Relaxed structures from a DFT study of these cases:
- the reaction SiMe3(NHSiMe3) → C6H18NSi2* + H* (by C-H scission; SiMe3(NHSiMe3) = hexamethyldisilazane) on bare Mo(110)
- the reaction SiMe3(NHSiMe3) → SiMe3* + NHSiMe3* (SiMe3(NHSiMe3) = hexamethyldisilazane) on bare Mo(110)
- the reaction SiMe3(NHSiMe3) → hmds* + H* (by N-H scission; SiMe3(NHSiMe3) = hexamethyldisilazane) on bare Mo(110)
- hexamethyldisilazane adsorbed on bare Mo(110)

They can include metastable forms and reference structures, such as a clean host or a free molecule. Learned potentials proposed many of the starting structures, and made any amorphous part.

A slab (C6H19Mo64NSi2), relaxed in r2SCAN+rVV10 with the first 32 atoms held:
92
Lattice="10.8912 0 0 -3.6304 10.2683 0 0 0 30" pbc="T T F"
Mo 0.908 1.284 6
Mo 3.63 1.284 6
Mo 6.353 1.284 6
Mo 9.076 1.284 6
Mo 0 3.851 6
Mo 2.723 3.851 6
Mo 5.446 3.851 6
Mo 8.168 3.851 6
Mo -0.908 6.418 6
Mo 1.815 6.418 6
Mo 4.538 6.418 6
Mo 7.261 6.418 6
Mo -1.815 8.985 6
Mo 0.908 8.985 6
Mo 3.63 8.985 6
Mo 6.353 8.985 6
Mo 0 0 8.223
Mo 2.723 0 8.223
Mo 5.446 0 8.223
Mo 8.168 0 8.223
Mo -0.908 2.567 8.223
Mo 1.815 2.567 8.223
Mo 4.538 2.567 8.223
Mo 7.261 2.567 8.223
Mo -1.815 5.134 8.223
Mo 0.908 5.134 8.223
Mo 3.63 5.134 8.223
Mo 6.353 5.134 8.223
Mo -2.723 7.701 8.223
Mo 0 7.701 8.223
Mo 2.723 7.701 8.223
Mo 5.446 7.701 8.223
Mo 6.353 1.282 10.441
Mo 8.168 3.851 10.44
Mo -0.907 6.416 10.437
Mo 0.909 8.983 10.44
Mo 0.907 1.28 10.455
Mo 3.624 1.286 10.452
Mo 9.069 1.288 10.453
Mo 0.008 3.846 10.459
Mo 2.724 3.854 10.463
Mo 5.432 3.861 10.464
Mo 1.827 6.409 10.467
Mo 4.533 6.415 10.462
Mo 7.255 6.425 10.452
Mo -1.81 8.982 10.452
Mo 3.637 8.979 10.459
Mo 6.354 8.989 10.454
Mo 0.001 -0.001 12.571
Mo 5.447 0 12.597
Mo 8.156 0.023 12.573
Mo 1.819 2.547 12.649
Mo 4.562 2.552 12.554
Mo 7.258 2.566 12.606
Mo 9.955 2.572 12.567
Mo 6.372 5.111 12.554
Mo 9.07 5.134 12.589
Mo 0.889 5.152 12.565
Mo -2.695 7.694 12.564
Mo 0.002 7.705 12.591
Mo 2.703 7.717 12.566
Mo 5.448 7.711 12.647
Mo -0.896 10.249 12.57
Mo 3.617 5.145 12.731
H 1.032 2.863 14.645
H 6.24 7.052 14.617
H 4.718 8.124 14.718
H 2.739 2.172 14.798
H 4.419 4.285 15.095
C 1.891 2.647 15.328
N 3.736 5.013 15.345
C 5.476 7.529 15.276
H 0.848 6.016 15.372
H 6.025 8.243 15.897
H 1.501 1.892 16.016
Si 2.371 4.23 16.196
H -0.022 4.772 16.263
C 0.897 5.367 16.255
Si 4.617 6.235 16.307
H 6.636 4.86 16.585
H 2.683 7.709 16.74
H 0.887 6.01 17.136
C 5.951 5.362 17.277
C 3.431 7.214 17.365
H 3.656 2.929 17.875
C 2.867 3.684 17.921
H 6.54 6.081 17.851
H 4.009 8.001 17.858
H 5.564 4.611 17.967
H 2.913 6.651 18.139
H 1.998 3.216 18.394
H 3.205 4.486 18.577

A slab (C6H19Mo64NSi2), relaxed in r2SCAN+rVV10 with the first 32 atoms held:
92
Lattice="10.8912 0 0 -3.6304 10.2683 0 0 0 30" pbc="T T F"
Mo 0.908 1.284 6
Mo 3.63 1.284 6
Mo 6.353 1.284 6
Mo 9.076 1.284 6
Mo 0 3.851 6
Mo 2.723 3.851 6
Mo 5.446 3.851 6
Mo 8.168 3.851 6
Mo -0.908 6.418 6
Mo 1.815 6.418 6
Mo 4.538 6.418 6
Mo 7.261 6.418 6
Mo -1.815 8.985 6
Mo 0.908 8.985 6
Mo 3.63 8.985 6
Mo 6.353 8.985 6
Mo 0 0 8.223
Mo 2.723 0 8.223
Mo 5.446 0 8.223
Mo 8.168 0 8.223
Mo -0.908 2.567 8.223
Mo 1.815 2.567 8.223
Mo 4.538 2.567 8.223
Mo 7.261 2.567 8.223
Mo -1.815 5.134 8.223
Mo 0.908 5.134 8.223
Mo 3.63 5.134 8.223
Mo 6.353 5.134 8.223
Mo -2.723 7.701 8.223
Mo 0 7.701 8.223
Mo 2.723 7.701 8.223
Mo 5.446 7.701 8.223
Mo 9.077 1.281 10.438
Mo 0.001 3.85 10.44
Mo 1.816 6.416 10.441
Mo 3.63 8.986 10.442
Mo 0.919 1.274 10.467
Mo 3.627 1.28 10.461
Mo 6.347 1.29 10.451
Mo 2.729 3.843 10.458
Mo 8.173 3.847 10.451
Mo 5.447 3.855 10.454
Mo -0.914 6.42 10.452
Mo 4.532 6.424 10.455
Mo 7.26 6.414 10.456
Mo -1.815 8.99 10.464
Mo 0.894 8.995 10.465
Mo 6.362 8.981 10.46
Mo 10.874 0.016 12.574
Mo -0.906 2.572 12.587
Mo 1.797 2.584 12.562
Mo 4.545 2.572 12.645
Mo 7.286 2.563 12.565
Mo -1.802 5.115 12.568
Mo 0.91 5.135 12.596
Mo 6.354 5.133 12.573
Mo 3.619 5.158 12.573
Mo 0.026 7.688 12.551
Mo 2.722 7.7 12.609
Mo 5.42 7.703 12.569
Mo 8.167 7.678 12.649
Mo 1.832 10.246 12.556
Mo 4.526 10.267 12.584
Mo 2.709 0.009 12.732
H 5.314 1.893 14.645
H 3.828 3.016 14.694
H 7.4 7.809 14.694
H -1.721 7.314 14.766
H -0.128 0.794 15.147
H -0.131 9.442 15.114
C 4.549 2.397 15.279
C -2.582 7.717 15.336
N -0.838 10.159 15.327
H 5.099 3.1 15.91
C 10.79 0.18 16.06
H 8.043 6.939 16.056
Si -2.22 9.363 16.139
H 6.259 9.828 16.053
Si 3.605 1.155 16.297
H 1.624 2.612 16.501
H 1.942 10.035 16.776
H -0.174 0.871 16.901
C 2.335 2.174 17.209
C 4.866 0.327 17.398
H 2.862 3.003 17.69
H 5.441 1.076 17.948
C -1.827 8.937 17.924
H 1.771 1.65 17.979
H -1.004 8.221 17.984
H 0.801 9.903 18.119
H -2.71 8.454 18.353
H -1.582 9.789 18.558

A slab (C6H19Mo64NSi2), relaxed in r2SCAN+rVV10 with the first 32 atoms held:
92
Lattice="10.8912 0 0 -3.6304 10.2683 0 0 0 30" pbc="T T F"
Mo 0.908 1.284 6
Mo 3.63 1.284 6
Mo 6.353 1.284 6
Mo 9.076 1.284 6
Mo 0 3.851 6
Mo 2.723 3.851 6
Mo 5.446 3.851 6
Mo 8.168 3.851 6
Mo -0.908 6.418 6
Mo 1.815 6.418 6
Mo 4.538 6.418 6
Mo 7.261 6.418 6
Mo -1.815 8.985 6
Mo 0.908 8.985 6
Mo 3.63 8.985 6
Mo 6.353 8.985 6
Mo 0 0 8.223
Mo 2.723 0 8.223
Mo 5.446 0 8.223
Mo 8.168 0 8.223
Mo -0.908 2.567 8.223
Mo 1.815 2.567 8.223
Mo 4.538 2.567 8.223
Mo 7.261 2.567 8.223
Mo -1.815 5.134 8.223
Mo 0.908 5.134 8.223
Mo 3.63 5.134 8.223
Mo 6.353 5.134 8.223
Mo -2.723 7.701 8.223
Mo 0 7.701 8.223
Mo 2.723 7.701 8.223
Mo 5.446 7.701 8.223
Mo 3.63 1.285 10.441
Mo 5.444 3.851 10.44
Mo 8.164 3.854 10.45
Mo 7.26 6.42 10.438
Mo -1.815 8.984 10.442
Mo 0.913 1.277 10.455
Mo 6.36 1.281 10.451
Mo 9.077 1.287 10.456
Mo -0.002 3.846 10.454
Mo 2.717 3.859 10.46
Mo -0.901 6.411 10.451
Mo 1.818 6.421 10.461
Mo 4.526 6.427 10.469
Mo 0.922 8.975 10.465
Mo 3.631 8.98 10.465
Mo 6.344 8.988 10.461
Mo 2.722 0.001 12.608
Mo 5.419 0.012 12.551
Mo 8.171 0.023 12.647
Mo 1.827 2.542 12.573
Mo -0.908 2.569 12.573
Mo 4.536 2.565 12.596
Mo 7.246 2.588 12.567
Mo 0.899 5.13 12.646
Mo 3.647 5.116 12.564
Mo 6.354 5.127 12.585
Mo 9.05 5.139 12.566
Mo -2.71 7.702 12.583
Mo -0.017 7.723 12.557
Mo 5.462 7.688 12.575
Mo -3.606 10.267 12.57
Mo 2.736 7.693 12.734
H 1.605 4.659 14.68
H 0.143 5.814 14.652
H 5.278 10.211 14.708
H 7.131 0.397 14.781
H 5.627 6.967 15.093
H 1.943 8.507 15.133
C 7.995 0.005 15.349
C 0.905 5.292 15.275
N 2.664 7.799 15.33
H 0.347 4.596 15.909
C 5.583 7.561 16.019
H 6.468 8.204 16.029
H 8.246 0.78 16.08
Si 4.046 8.608 16.132
Si 1.894 6.502 16.29
H 3.907 5.074 16.355
H 5.674 6.849 16.841
H -0.087 7.82 16.915
C 3.211 5.463 17.105
C 0.676 7.273 17.479
H 2.719 4.601 17.565
H 3.789 5.965 17.88
C 3.686 8.989 17.933
H 0.161 6.494 18.046
H 2.853 9.69 18.032
H 1.13 7.965 18.188
H 4.572 9.478 18.35
H 3.473 8.117 18.552

A slab (C6H19Mo64NSi2), relaxed in r2SCAN+rVV10 with the first 32 atoms held:
92
Lattice="10.8912 0 0 -3.6304 10.2683 0 0 0 30" pbc="T T F"
Mo 0.908 1.284 6
Mo 3.63 1.284 6
Mo 6.353 1.284 6
Mo 9.076 1.284 6
Mo 0 3.851 6
Mo 2.723 3.851 6
Mo 5.446 3.851 6
Mo 8.168 3.851 6
Mo -0.908 6.418 6
Mo 1.815 6.418 6
Mo 4.538 6.418 6
Mo 7.261 6.418 6
Mo -1.815 8.985 6
Mo 0.908 8.985 6
Mo 3.63 8.985 6
Mo 6.353 8.985 6
Mo 0 0 8.223
Mo 2.723 0 8.223
Mo 5.446 0 8.223
Mo 8.168 0 8.223
Mo -0.908 2.567 8.223
Mo 1.815 2.567 8.223
Mo 4.538 2.567 8.223
Mo 7.261 2.567 8.223
Mo -1.815 5.134 8.223
Mo 0.908 5.134 8.223
Mo 3.63 5.134 8.223
Mo 6.353 5.134 8.223
Mo -2.723 7.701 8.223
Mo 0 7.701 8.223
Mo 2.723 7.701 8.223
Mo 5.446 7.701 8.223
Mo 3.625 1.286 10.445
Mo 6.343 1.289 10.445
Mo 9.073 1.277 10.447
Mo 8.173 3.848 10.449
Mo 0.911 8.981 10.44
Mo 3.642 8.977 10.449
Mo 0.901 1.285 10.454
Mo 2.734 3.849 10.465
Mo 0 3.856 10.453
Mo 5.424 3.863 10.467
Mo -0.907 6.421 10.451
Mo 1.836 6.404 10.465
Mo 4.532 6.42 10.468
Mo 7.253 6.419 10.461
Mo -1.812 8.991 10.454
Mo 6.354 8.978 10.455
Mo 1.819 10.263 12.532
Mo 0.006 0.012 12.584
Mo 8.173 0.029 12.562
Mo -0.91 2.574 12.603
Mo 1.782 2.56 12.576
Mo 4.513 2.556 12.63
Mo 7.293 2.571 12.56
Mo -1.81 5.134 12.598
Mo 0.897 5.11 12.569
Mo 6.374 5.135 12.559
Mo -2.706 7.697 12.588
Mo -0.027 7.696 12.57
Mo 2.72 7.696 12.584
Mo 5.467 7.718 12.647
Mo -0.92 10.252 12.57
Mo 3.644 5.145 12.75
H 5.446 2.417 14.596
H 2.129 8.353 14.629
H 3.637 2.124 14.801
H 5.891 6.971 14.856
H 5.042 8.568 14.858
H 2.635 4.912 15.237
C 4.588 2.361 15.312
N 3.615 5.194 15.338
C 5.272 7.666 15.458
H 1.252 7.185 15.636
C 2.155 7.799 15.593
H 6.752 4.71 15.667
H 4.814 1.491 15.934
Si 3.696 6.84 16.024
Si 4.482 3.945 16.276
H 5.923 8.012 16.265
H 2.047 8.604 16.33
C 6.213 4.547 16.609
H 6.758 3.768 17.151
H 6.275 5.464 17.195
H 2.509 3.199 17.556
C 3.528 3.497 17.822
C 3.691 6.856 17.902
H 3.774 7.904 18.206
H 4.001 2.63 18.293
H 2.752 6.475 18.309
H 4.513 6.317 18.373
H 3.464 4.288 18.567

A slab (C6H19Mo64NSi2), relaxed in r2SCAN+rVV10 with the first 32 atoms held:
92
Lattice="10.8912 0 0 -3.6304 10.2683 0 0 0 30" pbc="T T F"
Mo 0.908 1.284 6
Mo 3.63 1.284 6
Mo 6.353 1.284 6
Mo 9.076 1.284 6
Mo 0 3.851 6
Mo 2.723 3.851 6
Mo 5.446 3.851 6
Mo 8.168 3.851 6
Mo -0.908 6.418 6
Mo 1.815 6.418 6
Mo 4.538 6.418 6
Mo 7.261 6.418 6
Mo -1.815 8.985 6
Mo 0.908 8.985 6
Mo 3.63 8.985 6
Mo 6.353 8.985 6
Mo 0 0 8.223
Mo 2.723 0 8.223
Mo 5.446 0 8.223
Mo 8.168 0 8.223
Mo -0.908 2.567 8.223
Mo 1.815 2.567 8.223
Mo 4.538 2.567 8.223
Mo 7.261 2.567 8.223
Mo -1.815 5.134 8.223
Mo 0.908 5.134 8.223
Mo 3.63 5.134 8.223
Mo 6.353 5.134 8.223
Mo -2.723 7.701 8.223
Mo 0 7.701 8.223
Mo 2.723 7.701 8.223
Mo 5.446 7.701 8.223
Mo 6.353 1.282 10.441
Mo 8.169 3.852 10.44
Mo -0.907 6.415 10.438
Mo 0.909 8.984 10.44
Mo 0.906 1.28 10.456
Mo 3.624 1.285 10.452
Mo 9.07 1.289 10.454
Mo 0.009 3.846 10.46
Mo 2.724 3.855 10.464
Mo 5.433 3.86 10.465
Mo 1.827 6.408 10.466
Mo 4.534 6.415 10.462
Mo 7.254 6.424 10.451
Mo -1.81 8.981 10.452
Mo 3.636 8.977 10.459
Mo 6.355 8.989 10.454
Mo 0.002 0 12.572
Mo 5.449 0.003 12.597
Mo 8.157 0.024 12.574
Mo 4.563 2.554 12.553
Mo 7.262 2.566 12.608
Mo 9.957 2.57 12.569
Mo 6.372 5.112 12.555
Mo 9.067 5.134 12.587
Mo 0.89 5.151 12.569
Mo -2.696 7.697 12.565
Mo 0.002 7.707 12.59
Mo 2.703 7.72 12.564
Mo 5.452 7.709 12.647
Mo -0.893 10.25 12.569
Mo 1.818 2.546 12.65
Mo 3.618 5.145 12.729
H 6.221 7.024 14.631
H 1.04 2.761 14.672
H 4.743 8.155 14.705
H 2.788 2.186 14.789
H 4.399 4.316 15.115
H 0.706 5.875 15.202
C 1.928 2.617 15.337
N 3.701 5.036 15.343
C 5.468 7.532 15.277
H 6.034 8.23 15.901
H 1.605 1.846 16.041
C 0.814 5.325 16.147
Si 2.327 4.24 16.169
H -0.077 4.699 16.253
Si 4.535 6.29 16.307
H 2.567 7.758 16.555
H 6.513 4.901 16.764
H 0.804 6.065 16.947
C 3.288 7.311 17.246
C 5.806 5.456 17.39
H 3.829 8.134 17.722
C 2.759 3.776 17.935
H 6.383 6.204 17.942
H 3.591 3.067 17.96
H 2.738 6.784 18.024
H 5.378 4.76 18.111
H 1.892 3.276 18.375
H 3.013 4.618 18.58

A slab (C6H19Mo64NSi2), relaxed in r2SCAN+rVV10 with the first 32 atoms held:
92
Lattice="10.8912 0 0 -3.6304 10.2683 0 0 0 30" pbc="T T F"
Mo 0.908 1.284 6
Mo 3.63 1.284 6
Mo 6.353 1.284 6
Mo 9.076 1.284 6
Mo 0 3.851 6
Mo 2.723 3.851 6
Mo 5.446 3.851 6
Mo 8.168 3.851 6
Mo -0.908 6.418 6
Mo 1.815 6.418 6
Mo 4.538 6.418 6
Mo 7.261 6.418 6
Mo -1.815 8.985 6
Mo 0.908 8.985 6
Mo 3.63 8.985 6
Mo 6.353 8.985 6
Mo 0 0 8.223
Mo 2.723 0 8.223
Mo 5.446 0 8.223
Mo 8.168 0 8.223
Mo -0.908 2.567 8.223
Mo 1.815 2.567 8.223
Mo 4.538 2.567 8.223
Mo 7.261 2.567 8.223
Mo -1.815 5.134 8.223
Mo 0.908 5.134 8.223
Mo 3.63 5.134 8.223
Mo 6.353 5.134 8.223
Mo -2.723 7.701 8.223
Mo 0 7.701 8.223
Mo 2.723 7.701 8.223
Mo 5.446 7.701 8.223
Mo 3.628 1.285 10.449
Mo 3.632 8.982 10.448
Mo 0.906 1.288 10.455
Mo 6.345 1.29 10.458
Mo 9.076 1.278 10.453
Mo 2.736 3.846 10.463
Mo 8.173 3.847 10.455
Mo 0.004 3.856 10.452
Mo 5.438 3.852 10.456
Mo -0.911 6.42 10.456
Mo 1.824 6.414 10.459
Mo 4.527 6.421 10.464
Mo 7.258 6.414 10.455
Mo -1.816 8.991 10.454
Mo 0.914 8.98 10.454
Mo 6.354 8.982 10.455
Mo 1.814 10.267 12.549
Mo 8.178 0.008 12.586
Mo 1.792 2.553 12.571
Mo 7.289 2.57 12.565
Mo 9.982 2.565 12.599
Mo -1.81 5.132 12.585
Mo 0.899 5.119 12.578
Mo 3.637 5.139 12.618
Mo 6.368 5.151 12.574
Mo -0.029 7.701 12.565
Mo 2.727 7.697 12.643
Mo 5.462 7.717 12.576
Mo 8.163 7.703 12.601
Mo -0.922 10.254 12.579
Mo 7.258 10.265 12.594
Mo 4.528 2.56 12.653
H 1.811 7.339 14.621
H 5.409 2.326 14.717
H 3.621 2.685 14.896
H 3.341 8.194 15.159
H 4.674 6.009 15.281
C 4.572 2.506 15.431
H 7.105 4.689 15.361
H 1.01 4.769 15.525
C 2.409 7.715 15.489
N 4.109 5.407 15.878
H 4.453 1.571 15.983
H 1.79 8.482 15.96
C 6.81 4.378 16.372
Si 4.984 4.021 16.47
C 1.243 5.093 16.548
H 7.41 3.495 16.611
Si 2.731 6.218 16.569
H 0.359 5.602 16.941
H 1.393 4.187 17.141
H 7.095 5.182 17.056
C 4.498 3.63 18.232
C 3.029 6.83 18.313
H 3.424 3.477 18.353
H 3.948 7.418 18.375
H 4.994 2.705 18.539
H 2.201 7.474 18.623
H 4.809 4.418 18.921
H 3.098 6.016 19.035

A slab (C6H19Mo64NSi2), relaxed in r2SCAN+rVV10 with the first 32 atoms held:
92
Lattice="10.8912 0 0 -3.6304 10.2683 0 0 0 30" pbc="T T F"
Mo 0.908 1.284 6
Mo 3.63 1.284 6
Mo 6.353 1.284 6
Mo 9.076 1.284 6
Mo 0 3.851 6
Mo 2.723 3.851 6
Mo 5.446 3.851 6
Mo 8.168 3.851 6
Mo -0.908 6.418 6
Mo 1.815 6.418 6
Mo 4.538 6.418 6
Mo 7.261 6.418 6
Mo -1.815 8.985 6
Mo 0.908 8.985 6
Mo 3.63 8.985 6
Mo 6.353 8.985 6
Mo 0 0 8.223
Mo 2.723 0 8.223
Mo 5.446 0 8.223
Mo 8.168 0 8.223
Mo -0.908 2.567 8.223
Mo 1.815 2.567 8.223
Mo 4.538 2.567 8.223
Mo 7.261 2.567 8.223
Mo -1.815 5.134 8.223
Mo 0.908 5.134 8.223
Mo 3.63 5.134 8.223
Mo 6.353 5.134 8.223
Mo -2.723 7.701 8.223
Mo 0 7.701 8.223
Mo 2.723 7.701 8.223
Mo 5.446 7.701 8.223
Mo 6.358 1.277 10.431
Mo 9.078 1.274 10.449
Mo 8.162 3.861 10.445
Mo -0.906 6.415 10.44
Mo 1.815 6.414 10.447
Mo 7.277 6.419 10.445
Mo 0.909 8.982 10.441
Mo 3.627 8.978 10.448
Mo 0.899 1.286 10.459
Mo 3.624 1.288 10.466
Mo 0.008 3.855 10.455
Mo 2.716 3.857 10.455
Mo 5.444 3.861 10.467
Mo 4.551 6.412 10.473
Mo -1.82 8.993 10.465
Mo 6.352 8.985 10.462
Mo 4.562 2.506 12.53
Mo 8.135 0.024 12.573
Mo 7.289 2.536 12.577
Mo 9.972 2.58 12.598
Mo 0.906 5.145 12.574
Mo 9.047 5.134 12.586
Mo 3.615 5.169 12.642
Mo -2.701 7.671 12.558
Mo 0.01 7.689 12.587
Mo 2.716 7.7 12.579
Mo 5.452 7.727 12.582
Mo -0.888 10.24 12.558
Mo 1.828 10.26 12.595
Mo 1.808 2.588 12.689
Mo 6.344 5.096 12.665
Mo 7.26 10.261 12.701
N 4.933 4.814 14.334
H 2.766 2.792 14.586
H 5.075 3.839 14.628
H 7.44 9.345 14.601
Si 0.268 1.775 14.799
H 5.403 8.002 15.012
C 2.023 2.373 15.315
C -3.438 10.205 15.326
H 2.645 6.986 15.611
H 6.837 7.113 15.601
H 2.557 1.553 15.799
Si 4.779 5.725 15.846
C 5.776 7.297 15.778
H 8.988 2.3 15.937
H -2.562 9.983 15.941
H 6.545 10.062 15.912
H 1.882 3.193 16.022
H -0.834 3.709 15.952
C -0.868 2.623 16.062
H 2.326 5.343 16.144
C 3.014 6.183 16.256
H 5.672 7.838 16.725
H 6.507 4.323 16.936
H -0.538 2.36 17.073
H 4.894 3.666 17.232
C 5.471 4.592 17.163
H 2.956 6.534 17.292
H 5.455 5.065 18.148

A slab (C6H19Mo64NSi2), relaxed in r2SCAN+rVV10 with the first 32 atoms held:
92
Lattice="10.8912 0 0 -3.6304 10.2683 0 0 0 30" pbc="T T F"
Mo 0.908 1.284 6
Mo 3.63 1.284 6
Mo 6.353 1.284 6
Mo 9.076 1.284 6
Mo 0 3.851 6
Mo 2.723 3.851 6
Mo 5.446 3.851 6
Mo 8.168 3.851 6
Mo -0.908 6.418 6
Mo 1.815 6.418 6
Mo 4.538 6.418 6
Mo 7.261 6.418 6
Mo -1.815 8.985 6
Mo 0.908 8.985 6
Mo 3.63 8.985 6
Mo 6.353 8.985 6
Mo 0 0 8.223
Mo 2.723 0 8.223
Mo 5.446 0 8.223
Mo 8.168 0 8.223
Mo -0.908 2.567 8.223
Mo 1.815 2.567 8.223
Mo 4.538 2.567 8.223
Mo 7.261 2.567 8.223
Mo -1.815 5.134 8.223
Mo 0.908 5.134 8.223
Mo 3.63 5.134 8.223
Mo 6.353 5.134 8.223
Mo -2.723 7.701 8.223
Mo 0 7.701 8.223
Mo 2.723 7.701 8.223
Mo 5.446 7.701 8.223
Mo 6.358 1.279 10.431
Mo 9.078 1.275 10.448
Mo 8.162 3.862 10.445
Mo -0.906 6.415 10.44
Mo 1.814 6.414 10.447
Mo 7.277 6.42 10.445
Mo 0.91 8.982 10.441
Mo 3.627 8.98 10.448
Mo 0.899 1.286 10.459
Mo 3.625 1.288 10.466
Mo 0.008 3.854 10.455
Mo 2.716 3.857 10.454
Mo 5.444 3.861 10.467
Mo 4.551 6.412 10.473
Mo -1.819 8.992 10.464
Mo 6.352 8.985 10.461
Mo 4.561 2.506 12.531
Mo 8.135 0.023 12.572
Mo 7.289 2.535 12.577
Mo 9.972 2.578 12.6
Mo 0.906 5.144 12.574
Mo 9.046 5.133 12.585
Mo 3.613 5.168 12.641
Mo -2.701 7.671 12.557
Mo 0.01 7.688 12.587
Mo 2.717 7.699 12.579
Mo 5.451 7.725 12.581
Mo -0.887 10.237 12.556
Mo 1.827 10.258 12.594
Mo 1.808 2.587 12.689
Mo 6.341 5.097 12.667
Mo 7.261 10.259 12.697
N 4.927 4.804 14.332
H 2.772 2.775 14.588
H 5.079 3.829 14.624
H 7.438 9.333 14.595
Si 0.274 1.762 14.798
H 5.378 7.987 15.029
C 2.03 2.355 15.316
C -3.435 10.191 15.322
H 2.63 7.002 15.612
H 6.806 7.101 15.633
H 2.562 1.53 15.794
Si 4.746 5.709 15.845
C 5.743 7.282 15.799
H 8.994 2.286 15.934
H -2.559 9.966 15.934
H 6.548 10.048 15.909
H 1.892 3.171 16.029
H -0.827 3.693 15.952
C -0.862 2.608 16.06
H 2.28 5.342 16.069
C 2.975 6.168 16.231
H 5.626 7.819 16.747
H 6.445 4.288 16.956
H -0.534 2.344 17.072
H 4.821 3.65 17.232
C 5.411 4.569 17.169
H 2.897 6.478 17.278
H 5.387 5.042 18.154

A slab (C6H19Mo64NSi2), relaxed in r2SCAN+rVV10 with the first 32 atoms held:
92
Lattice="10.8912 0 0 -3.6304 10.2683 0 0 0 30" pbc="T T F"
Mo 0.908 1.284 6
Mo 3.63 1.284 6
Mo 6.353 1.284 6
Mo 9.076 1.284 6
Mo 0 3.851 6
Mo 2.723 3.851 6
Mo 5.446 3.851 6
Mo 8.168 3.851 6
Mo -0.908 6.418 6
Mo 1.815 6.418 6
Mo 4.538 6.418 6
Mo 7.261 6.418 6
Mo -1.815 8.985 6
Mo 0.908 8.985 6
Mo 3.63 8.985 6
Mo 6.353 8.985 6
Mo 0 0 8.223
Mo 2.723 0 8.223
Mo 5.446 0 8.223
Mo 8.168 0 8.223
Mo -0.908 2.567 8.223
Mo 1.815 2.567 8.223
Mo 4.538 2.567 8.223
Mo 7.261 2.567 8.223
Mo -1.815 5.134 8.223
Mo 0.908 5.134 8.223
Mo 3.63 5.134 8.223
Mo 6.353 5.134 8.223
Mo -2.723 7.701 8.223
Mo 0 7.701 8.223
Mo 2.723 7.701 8.223
Mo 5.446 7.701 8.223
Mo 3.622 1.284 10.449
Mo 6.356 1.285 10.442
Mo 9.075 1.287 10.45
Mo 8.17 3.849 10.442
Mo 0 3.85 10.443
Mo 5.447 3.868 10.449
Mo -0.908 6.421 10.448
Mo 0.903 8.981 10.447
Mo 3.64 8.974 10.45
Mo 0.908 1.281 10.462
Mo 2.731 3.849 10.463
Mo 1.83 6.402 10.456
Mo 4.539 6.42 10.458
Mo 7.252 6.426 10.459
Mo -1.816 8.98 10.458
Mo 6.35 8.985 10.458
Mo 6.38 5.117 12.547
Mo 2.718 0.026 12.649
Mo 8.153 0.018 12.578
Mo 10.863 0.037 12.581
Mo 4.549 2.492 12.567
Mo 1.804 2.59 12.633
Mo 7.244 2.558 12.601
Mo 9.975 2.573 12.585
Mo -1.803 5.131 12.579
Mo 0.904 5.119 12.567
Mo -2.725 7.722 12.602
Mo 0.012 7.709 12.595
Mo 2.701 7.691 12.569
Mo 1.872 10.218 12.571
Mo 3.601 5.14 12.714
Mo 5.467 7.696 12.65
H -1.26 8.62 13.723
C 3.066 2.026 14.398
H 4.211 2.025 14.511
H 4.736 8.123 14.741
H 2.835 1.046 14.873
H 4.712 4.452 15.025
H 6.018 6.844 14.974
N 3.75 4.799 15.14
H 1.819 7.378 15.215
H 0.631 4.665 15.388
C 5.196 7.4 15.454
Si 2.777 3.382 15.681
H 0.366 3.047 16.013
C 1.033 3.912 16.072
Si 3.862 6.28 16.146
C 2.24 7.185 16.209
H 5.65 8.027 16.228
H 2.402 8.156 16.687
H 1.483 6.65 16.784
H 4.587 2.463 17.127
H 0.981 4.308 17.091
C 3.517 2.654 17.247
H 3.037 1.69 17.437
H 5.246 5.202 17.934
C 4.376 5.862 17.897
H 3.38 3.271 18.134
H 4.642 6.789 18.411
H 3.572 5.395 18.467
